Relaxed crystal structures

Fe7Au (Im-3m), relaxed in r2SCAN:
{"group": "Im-3m", "cell": {"a": 5.874}, "sites": [["Fe", "6b", 0, 0.5, 0.5], ["Fe", "8c", 0.25, 0.25, 0.25], ["Au", "2a", 0, 0, 0]]}
